Relaxed structures from a DFT study of the reaction Cl(g) + H* → HCl(g) (abstraction by a radical) at a surface Ge atom on H-covered Ge(111)

They can include metastable forms and reference structures, such as a clean host or a free molecule. Learned potentials proposed many of the starting structures, and made any amorphous part.

A slab (Ge72H17), relaxed in r2SCAN+rVV10 with the first 27 atoms held:
89
Lattice="12.0007 0 0 -6.0004 10.3929 0 0 0 30" pbc="T T F"
H 0 0 6
H 4 0 6
H 8.001 0 6
H -2 3.464 6
H 2 3.464 6
H 6 3.464 6
H -4 6.929 6
H 0 6.929 6
H 4 6.929 6
Ge 0 0 7.54
Ge 4 0 7.54
Ge 8.001 0 7.54
Ge -2 3.464 7.54
Ge 2 3.464 7.54
Ge 6 3.464 7.54
Ge -4 6.929 7.54
Ge 0 6.929 7.54
Ge 4 6.929 7.54
Ge 0 2.309 8.357
Ge 4 2.309 8.357
Ge 8.001 2.309 8.357
Ge -2 5.774 8.357
Ge 2 5.774 8.357
Ge 6 5.774 8.357
Ge -4 9.238 8.357
Ge 0 9.238 8.357
Ge 4 9.238 8.357
Ge 0.006 2.308 10.793
Ge 4.005 2.308 10.793
Ge 8.006 2.306 10.792
Ge -1.993 5.771 10.793
Ge 2.005 5.771 10.793
Ge 6.004 5.771 10.793
Ge -3.995 9.235 10.796
Ge 0.006 9.234 10.793
Ge 4.005 9.234 10.793
Ge 2.001 1.156 11.623
Ge 6.001 1.154 11.619
Ge 10.002 1.154 11.619
Ge 0.001 4.619 11.624
Ge 4 4.619 11.625
Ge 8.001 4.619 11.619
Ge -1.997 8.082 11.625
Ge 2.001 8.083 11.624
Ge 6 8.082 11.623
Ge 6.011 1.15 14.061
Ge 10.01 1.15 14.061
Ge 2.011 1.164 14.066
Ge 0.019 4.619 14.065
Ge 4.002 4.618 14.067
Ge 8.01 4.613 14.061
Ge -1.975 8.069 14.068
Ge 2.01 8.067 14.065
Ge 5.998 8.069 14.066
Ge -1.994 3.467 14.891
Ge 2 3.474 14.932
Ge 5.997 3.466 14.894
Ge -3.998 6.932 14.885
Ge 0.011 6.922 14.933
Ge 3.992 6.924 14.932
Ge -5.996 10.39 14.884
Ge -2.002 10.389 14.885
Ge 2.001 10.386 14.892
Ge -1.977 3.462 17.328
Ge 6.006 3.462 17.332
Ge -3.985 6.91 17.318
Ge -5.992 10.388 17.316
Ge -1.976 10.39 17.318
Ge 2.014 10.375 17.33
Ge 2.017 3.601 17.375
Ge 0.146 6.845 17.377
Ge 3.89 6.846 17.375
Ge 0.039 2.322 18.092
Ge 3.973 2.321 18.092
Ge 8.008 2.306 18.098
Ge -1.96 5.793 18.091
Ge 5.977 5.792 18.092
Ge -3.991 9.234 18.086
Ge 0.003 9.195 18.091
Ge 4.009 9.198 18.092
Ge 2.005 5.771 18.643
H -0.007 2.295 19.634
H 4.021 2.295 19.634
H 8.012 2.305 19.64
H -2.008 5.763 19.633
H 6.025 5.764 19.634
H -3.992 9.235 19.628
H 0.004 9.252 19.633
H 4.011 9.251 19.634
